Relaxed structures: Ba2Mg2As2O

In Ba2Mg2As2O, a fraction x of the As atoms was replaced by P. Every composition used one cell of 14 atoms with 4 of these sites, and the atoms and the lattice relaxed.

Ba2Mg2As2O (I4/mmm), relaxed in HSE06 (VASP):
{"group": "I4/mmm", "cell": {"a": 4.423, "c": 16.873}, "sites": [["As", "4e", 0, 0, 0.3877], ["Ba", "4e", 0, 0, 0.1612], ["Mg", "4c", 0, 0.5, 0], ["O", "2a", 0, 0, 0]]}

Ba4Mg4As3PO2 (Amm2), relaxed in PBEsol (Quantum ESPRESSO):
{"group": "Amm2", "cell": {"a": 6.197, "b": 6.197, "c": 16.671}, "sites": [["As", "2a", 0, 0, 0.6138], ["As", "2b", 0.5, 0, 0.113], ["As", "2b", 0.5, 0, 0.8863], ["Ba", "2a", 0, 0, 0.1636], ["Ba", "2a", 0, 0, 0.8375], ["Ba", "2b", 0.5, 0, 0.3374], ["Ba", "2b", 0.5, 0, 0.6629], ["Mg", "8f", 0.2481, 0.2482, 0.4993], ["O", "2a", 0, 0, 0.9996], ["O", "2b", 0.5, 0, 0.4993], ["P", "2a", 0, 0, 0.3894]]}

Ba4Mg4As3PO2 (Amm2), relaxed in r2SCAN (VASP):
{"group": "Amm2", "cell": {"a": 6.225, "b": 6.225, "c": 16.856}, "sites": [["As", "2a", 0, 0, 0.3874], ["As", "2b", 0.5, 0, 0.1126], ["As", "2b", 0.5, 0, 0.8881], ["Ba", "2a", 0, 0, 0.1619], ["Ba", "2a", 0, 0, 0.837], ["Ba", "2b", 0.5, 0, 0.3376], ["Ba", "2b", 0.5, 0, 0.662], ["Mg", "8f", 0.2482, 0.2482, 0.5007], ["O", "2a", 0, 0, 0.0004], ["O", "2b", 0.5, 0, 0.5007], ["P", "2a", 0, 0, 0.6095]]}

Ba4Mg4As3PO2 (Amm2), relaxed in GAM (VASP):
{"group": "Amm2", "cell": {"a": 6.341, "b": 6.341, "c": 17.306}, "sites": [["As", "2a", 0, 0, 0.3852], ["As", "2b", 0.5, 0, 0.1144], ["As", "2b", 0.5, 0, 0.8872], ["Ba", "2a", 0, 0, 0.1572], ["Ba", "2a", 0, 0, 0.8424], ["Ba", "2b", 0.5, 0, 0.3427], ["Ba", "2b", 0.5, 0, 0.6572], ["Mg", "8f", 0.2472, 0.2472, 0.501], ["O", "2a", 0, 0, 0.0006], ["O", "2b", 0.5, 0, 0.501], ["P", "2a", 0, 0, 0.6082]]}

Ba2Mg2AsPO (Cmcm), relaxed in PBEsol (Quantum ESPRESSO):
{"group": "Cmcm", "cell": {"a": 6.162, "b": 16.624, "c": 6.163}, "sites": [["As", "4c", 0, 0.1359, 0.25], ["Ba", "4c", 0, 0.0872, 0.75], ["Ba", "4c", 0, 0.4135, 0.75], ["Mg", "8d", 0.25, 0.25, 0], ["O", "4c", 0, 0.2503, 0.75], ["P", "4c", 0, 0.3605, 0.25]]}

Ba2Mg2AsPO (Cmcm), relaxed in r2SCAN (VASP):
{"group": "Cmcm", "cell": {"a": 6.191, "b": 16.811, "c": 6.191}, "sites": [["As", "4c", 0, 0.137, 0.25], ["Ba", "4c", 0, 0.0878, 0.75], ["Ba", "4c", 0, 0.4128, 0.75], ["Mg", "8d", 0.25, 0.25, 0], ["O", "4c", 0, 0.2503, 0.75], ["P", "4c", 0, 0.3595, 0.25]]}

Ba2Mg2AsPO (Cmcm), relaxed in GAM (VASP):
{"group": "Cmcm", "cell": {"a": 6.286, "b": 17.258, "c": 6.286}, "sites": [["As", "4c", 0, 0.1347, 0.25], ["Ba", "4c", 0, 0.0924, 0.75], ["Ba", "4c", 0, 0.4079, 0.75], ["Mg", "8d", 0.25, 0.25, 0], ["O", "4c", 0, 0.2504, 0.75], ["P", "4c", 0, 0.3579, 0.25]]}

Ba4Mg4AsP3O2 (Amm2), relaxed in PBEsol (Quantum ESPRESSO):
{"group": "Amm2", "cell": {"a": 6.127, "b": 6.127, "c": 16.572}, "sites": [["As", "2a", 0, 0, 0.6138], ["Ba", "2a", 0, 0, 0.164], ["Ba", "2a", 0, 0, 0.8373], ["Ba", "2b", 0.5, 0, 0.3366], ["Ba", "2b", 0.5, 0, 0.6639], ["Mg", "8f", 0.2518, 0.2483, 0.9993], ["O", "2a", 0, 0, 0.9997], ["O", "2b", 0.5, 0, 0.4994], ["P", "2a", 0, 0, 0.3889], ["P", "2b", 0.5, 0, 0.1111], ["P", "2b", 0.5, 0, 0.8883]]}

Ba4Mg4AsP3O2 (Amm2), relaxed in r2SCAN (VASP):
{"group": "Amm2", "cell": {"a": 6.156, "b": 6.156, "c": 16.76}, "sites": [["As", "2a", 0, 0, 0.6126], ["Ba", "2a", 0, 0, 0.1633], ["Ba", "2a", 0, 0, 0.8379], ["Ba", "2b", 0.5, 0, 0.3373], ["Ba", "2b", 0.5, 0, 0.6633], ["Mg", "8f", 0.2518, 0.2483, 0.9993], ["O", "2a", 0, 0, 0.9996], ["O", "2b", 0.5, 0, 0.4993], ["P", "2a", 0, 0, 0.3899], ["P", "2b", 0.5, 0, 0.1099], ["P", "2b", 0.5, 0, 0.8895]]}

Ba4Mg4AsP3O2 (Amm2), relaxed in GAM (VASP):
{"group": "Amm2", "cell": {"a": 6.23, "b": 6.229, "c": 17.181}, "sites": [["As", "2a", 0, 0, 0.6144], ["Ba", "2a", 0, 0, 0.1588], ["Ba", "2a", 0, 0, 0.842], ["Ba", "2b", 0.5, 0, 0.3416], ["Ba", "2b", 0.5, 0, 0.6587], ["Mg", "8f", 0.2527, 0.2473, 0.9991], ["O", "2a", 0, 0, 0.9995], ["O", "2b", 0.5, 0, 0.4991], ["P", "2a", 0, 0, 0.3907], ["P", "2b", 0.5, 0, 0.1093], ["P", "2b", 0.5, 0, 0.8895]]}

Ba2Mg2P2O (I4/mmm), relaxed in HSE06 (VASP):
{"group": "I4/mmm", "cell": {"a": 4.325, "c": 16.686}, "sites": [["Ba", "4e", 0, 0, 0.1621], ["Mg", "4c", 0, 0.5, 0], ["O", "2a", 0, 0, 0], ["P", "4e", 0, 0, 0.3893]]}

Ba2Mg2P2O (I4/mmm), relaxed in r2SCAN (VASP):
{"group": "I4/mmm", "cell": {"a": 4.329, "c": 16.711}, "sites": [["Ba", "4e", 0, 0, 0.1631], ["Mg", "4c", 0, 0.5, 0], ["O", "2a", 0, 0, 0], ["P", "4e", 0, 0, 0.3896]]}

Ba2Mg2P2O (I4/mmm), relaxed in GAM (VASP):
{"group": "I4/mmm", "cell": {"a": 4.367, "c": 17.092}, "sites": [["Ba", "4e", 0, 0, 0.1592], ["Mg", "4c", 0, 0.5, 0], ["O", "2a", 0, 0, 0], ["P", "4e", 0, 0, 0.3896]]}
